Relaxed structures: P6/mmm NbAu2(11-20) on P63mc MoN(10-10)

3 cells of NbAu2(11-20) on 2 of MoN(10-10), with [0001] along [1-213]; the film is strained by +0.1% and −2.3% in the plane and +0.9% along its normal. The learned potential PET-MAD placed the film on the substrate, for up to three pairs of terminations. DFT then relaxed up to 6 Å on each side of the interface, with the rest of the substrate held and the rest of the film rigid, and the same atoms of each slab alone.

The interface (30 Au, 48 Mo, 48 N and 15 Nb atoms), relaxed in r2SCAN+rVV10:
141
Lattice="5.6371 5.7333 0 -5.6371 5.7333 0 0 0 38.4" pbc="T T F"
N -1.426 4.296 6.646
N 4.211 4.296 6.646
N -1.423 7.158 6.646
N 4.214 7.158 6.646
Mo -2.694 5.731 7.348
Mo 2.943 5.731 7.348
Mo -2.75 2.859 7.432
Mo -0.098 2.867 7.381
Mo -0.059 5.729 7.433
Mo 5.578 5.729 7.433
Mo -2.75 8.592 7.432
Mo -0.098 8.6 7.381
N 1.407 4.297 7.859
N -4.233 7.159 7.862
N 1.404 7.159 7.862
N 1.407 10.031 7.859
N -1.486 5.726 8.949
N 4.151 5.726 8.949
N -1.361 2.859 8.963
N -1.361 8.592 8.963
Mo 0.027 1.347 9.684
Mo -2.85 4.21 9.745
Mo 2.787 4.21 9.745
Mo 0.027 4.373 9.683
Mo 0.027 7.081 9.684
Mo -2.852 7.248 9.743
Mo 2.785 7.248 9.743
Mo 0.027 10.106 9.683
N 1.301 2.862 10.555
N -4.188 5.728 10.556
N 1.45 5.728 10.556
N 1.301 8.595 10.555
N -1.379 1.433 11.372
N -1.381 4.3 11.372
N -1.379 7.166 11.372
N -1.381 10.033 11.372
Mo -2.809 2.867 12.094
Mo -2.809 8.6 12.094
Mo -2.844 5.733 12.228
Mo -0.025 5.733 12.228
Mo 2.793 5.733 12.228
Mo 5.612 5.733 12.228
Mo 0.01 2.867 12.361
Mo 0.01 8.6 12.361
N -4.181 4.301 13.055
N 1.456 4.301 13.055
N -4.181 7.165 13.055
N 1.456 7.165 13.055
N -1.54 2.867 13.883
N -1.362 5.733 13.881
N 4.275 5.733 13.881
N -1.54 8.6 13.883
Mo 0.01 1.549 14.644
Mo 0.01 4.184 14.644
Mo 0.01 7.282 14.644
Mo 0.01 9.918 14.644
Mo -2.809 4.416 14.777
Mo 2.828 4.416 14.777
Mo -2.809 7.051 14.777
Mo 2.828 7.051 14.777
N -4.359 5.736 15.541
N 1.289 5.729 15.54
N 1.453 8.594 15.538
N 1.459 2.88 15.568
N -1.413 1.464 16.373
N -1.342 4.314 16.367
N -1.362 7.174 16.363
N -1.355 10.036 16.372
Mo -2.807 5.721 17.111
Mo 2.813 5.692 17.088
Mo -0.025 2.84 17.238
Mo 2.814 2.891 17.215
Mo -2.82 2.951 17.188
Mo 0.006 8.593 17.219
Mo -0.03 0.048 17.316
Mo 0.007 5.763 17.315
N -4.242 4.339 17.933
N 1.454 7.18 17.936
N -4.193 7.185 17.985
N 1.449 4.301 18.064
N -1.403 2.875 18.918
N 4.085 5.72 18.902
N -1.489 5.766 18.863
N -1.3 8.565 18.941
Mo -2.855 4.211 19.538
Mo 0.117 7.094 19.515
Mo 0.035 10.151 19.525
Mo -0.012 1.337 19.597
Mo 0.008 4.481 19.631
Mo -2.844 7.257 19.59
Mo 2.839 4.084 19.699
Mo 2.986 7.27 20.127
N -4.145 5.753 20.236
N 1.38 8.571 20.22
N 1.166 2.875 20.389
N 1.67 5.7 20.379
Au -0.761 10.118 22.136
Au -2.109 4.046 22.157
Au -0.511 6.138 22.168
Nb 0.592 3.113 22.276
Nb 2.184 5.338 22.305
Au -2.373 8.03 22.259
Au -4.152 5.921 22.392
Nb 4.203 7.067 22.41
Au 1.27 8.248 22.391
Au 0.47 1.333 24.639
Au 2.321 3.269 24.634
Au 0.407 5.192 24.605
Nb -2.366 6.142 24.641
Au 2.297 7.102 24.637
Nb -0.522 8.028 24.637
Au -1.437 3.257 24.66
Au 4.203 5.164 24.66
Nb 1.399 9.955 24.687
Nb 0.439 3.262 26.974
Au -2.375 4.215 26.973
Nb 2.318 5.173 26.974
Au -4.256 6.137 26.974
Au -0.496 6.126 26.973
Nb 4.197 7.084 26.974
Au -2.377 8.048 26.974
Au 1.383 8.037 26.973
Au -0.498 9.959 26.974
Au 0.457 1.342 29.289
Au -1.453 3.279 29.291
Au 2.336 3.253 29.289
Au 0.426 5.19 29.291
Au 4.215 5.165 29.289
Au 2.305 7.101 29.291
Nb -2.384 6.131 29.395
Nb -0.505 8.042 29.395
Nb 1.374 9.953 29.395
Nb 0.44 3.268 31.456
Nb 2.32 5.179 31.456
Nb 4.199 7.09 31.456
Au -2.324 4.152 31.779
Au -0.445 6.063 31.779
Au -4.302 6.219 31.781
Au 1.434 7.974 31.779
Au -2.423 8.13 31.781
Au -0.544 10.041 31.781

The strained slab of P6/mmm NbAu2(11-20) alone (30 Au and 15 Nb atoms), relaxed in r2SCAN+rVV10:
45
Lattice="5.6371 5.7333 0 -5.6371 5.7333 0 0 0 23.04" pbc="T T F"
Au -2.291 4.196 6.734
Au -0.413 6.108 6.735
Au -4.248 6.257 6.734
Au 1.465 8.019 6.735
Au -2.37 8.169 6.734
Au -0.491 10.081 6.733
Nb 0.488 3.315 7.056
Nb 2.366 5.226 7.056
Nb 4.246 7.138 7.056
Nb -2.331 6.181 9.069
Nb -0.451 8.092 9.07
Nb 1.427 10.003 9.066
Au 0.504 1.39 9.206
Au -1.409 3.328 9.206
Au 2.384 3.301 9.206
Au 0.47 5.239 9.206
Au 4.263 5.212 9.206
Au 2.349 7.15 9.206
Nb 0.485 3.311 11.522
Au -2.329 4.264 11.522
Nb 2.364 5.222 11.522
Au -4.21 6.186 11.522
Au -0.45 6.175 11.522
Nb 4.243 7.133 11.522
Au -2.331 8.097 11.522
Au 1.429 8.086 11.522
Au -0.452 10.008 11.522
Au 0.504 1.391 13.838
Au -1.406 3.328 13.839
Au 2.383 3.302 13.838
Au 0.473 5.239 13.839
Au 4.262 5.213 13.838
Au 2.352 7.15 13.839
Nb -2.337 6.18 13.944
Nb -0.458 8.091 13.944
Nb 1.421 10.002 13.944
Nb 0.487 3.317 16.005
Nb 2.366 5.228 16.005
Nb 4.245 7.139 16.005
Au -2.277 4.201 16.327
Au -0.398 6.112 16.327
Au -4.256 6.268 16.33
Au 1.481 8.023 16.327
Au -2.377 8.179 16.33
Au -0.497 10.09 16.33

The interface (30 Au, 48 Mo, 48 N and 15 Nb atoms), relaxed in r2SCAN+rVV10:
141
Lattice="5.6371 5.7333 0 -5.6371 5.7333 0 0 0 38.4" pbc="T T F"
N -1.415 5.728 6.645
N 4.222 5.728 6.645
N -1.377 2.861 6.656
N -1.377 8.595 6.656
Mo -0.091 1.385 7.397
Mo -2.741 4.26 7.409
Mo -0.093 4.346 7.396
Mo 2.896 4.26 7.409
Mo -0.091 7.118 7.397
Mo -2.741 7.201 7.41
Mo 2.896 7.201 7.41
Mo -0.092 10.08 7.396
N 1.39 2.864 7.873
N -4.2 5.729 7.878
N 1.437 5.729 7.878
N 1.39 8.597 7.873
N -1.402 1.429 8.96
N -1.393 4.292 8.959
N -1.402 7.163 8.96
N -1.393 10.026 8.959
Mo 2.782 2.87 9.657
Mo -5.591 5.734 9.691
Mo -2.838 5.723 9.694
Mo 0.046 5.734 9.691
Mo 2.799 5.723 9.694
Mo 2.782 8.604 9.657
Mo 0.021 2.856 9.773
Mo 0.021 8.589 9.773
N -4.199 4.301 10.564
N 1.438 4.301 10.564
N -4.188 7.159 10.563
N 1.449 7.159 10.563
N -1.526 2.866 11.386
N -1.351 5.732 11.373
N 4.286 5.732 11.373
N -1.526 8.599 11.386
Mo 0.01 1.549 12.169
Mo 0.01 4.184 12.169
Mo 0.01 7.282 12.169
Mo 0.01 9.918 12.169
Mo -2.809 4.416 12.302
Mo 2.828 4.416 12.302
Mo -2.809 7.051 12.302
Mo 2.828 7.051 12.302
N 1.456 2.867 13.065
N -4.359 5.733 13.063
N 1.278 5.733 13.063
N 1.456 8.6 13.065
N -1.362 1.435 13.891
N -1.363 4.299 13.891
N -1.363 7.168 13.891
N -1.362 10.032 13.891
Mo -2.809 5.733 14.584
Mo 2.828 5.733 14.584
Mo -0.025 2.867 14.718
Mo 2.793 2.867 14.718
Mo -0.025 8.6 14.718
Mo 2.793 8.6 14.718
Mo -5.627 5.733 14.852
Mo 0.01 5.733 14.852
N -4.188 4.301 15.534
N 1.435 7.178 15.528
N 1.463 4.295 15.553
N -4.195 7.161 15.569
N -1.373 2.865 16.363
N -1.534 5.726 16.372
N 4.114 5.74 16.378
N -1.366 8.598 16.366
Mo 0.006 1.378 17.198
Mo -2.814 4.186 17.241
Mo -0.018 4.38 17.177
Mo -0.01 7.057 17.163
Mo 0.008 10.148 17.151
Mo 2.855 4.213 17.294
Mo -2.791 7.274 17.278
Mo 2.815 7.262 17.251
N 1.457 5.725 17.931
N 1.317 8.604 17.934
N 1.332 2.865 17.996
N -4.194 5.732 18.052
N -1.376 4.268 18.871
N -1.401 7.121 18.937
N 4.121 7.199 18.949
N -1.283 10.013 18.918
Mo 2.786 5.611 19.532
Mo 0.047 5.769 19.525
Mo 2.666 8.664 19.51
Mo -0.002 0.173 19.614
Mo 0.019 2.783 19.616
Mo 2.815 2.928 19.605
Mo -2.84 5.537 19.749
N 1.353 4.267 20.25
N 1.427 7.174 20.227
Mo -0.175 8.475 20.169
N -4.046 7.167 20.415
N 1.135 10.042 20.364
Au -2.193 3.87 22.128
Au 3.707 5.651 22.106
Au -0.577 5.955 22.205
Nb -3.284 6.861 22.243
Au -0.324 2.003 22.34
Nb 0.753 10.401 22.312
Au 1.478 4.091 22.401
Au 1.661 7.505 22.393
Nb -1.313 8.697 22.447
Nb -0.33 3.883 24.645
Au -3.09 4.805 24.601
Nb 3.457 7.714 24.65
Au 0.633 8.652 24.645
Au 0.636 0.99 24.66
Au 2.459 2.948 24.655
Au 4.361 4.861 24.656
Nb 1.538 5.805 24.692
Au -1.27 6.763 24.685
Au -0.321 1.967 26.984
Au -2.202 3.889 26.984
Au 1.558 3.878 26.984
Au -0.323 5.8 26.984
Au 3.438 5.789 26.984
Nb -3.144 6.747 26.984
Au 1.556 7.711 26.984
Nb -1.265 8.658 26.984
Nb 0.614 10.569 26.984
Au 0.602 1.031 29.301
Au 2.481 2.942 29.301
Au -3.125 4.828 29.3
Au 4.36 4.853 29.301
Au -1.246 6.739 29.3
Au 0.633 8.65 29.3
Nb -0.329 3.883 29.405
Nb 1.55 5.794 29.405
Nb 3.429 7.705 29.405
Nb -3.142 6.753 31.467
Nb -1.263 8.664 31.467
Nb 0.616 10.575 31.467
Au -0.269 1.904 31.789
Au 1.61 3.815 31.789
Au -2.247 3.971 31.792
Au 3.489 5.726 31.789
Au -0.368 5.882 31.792
Au 1.511 7.793 31.792
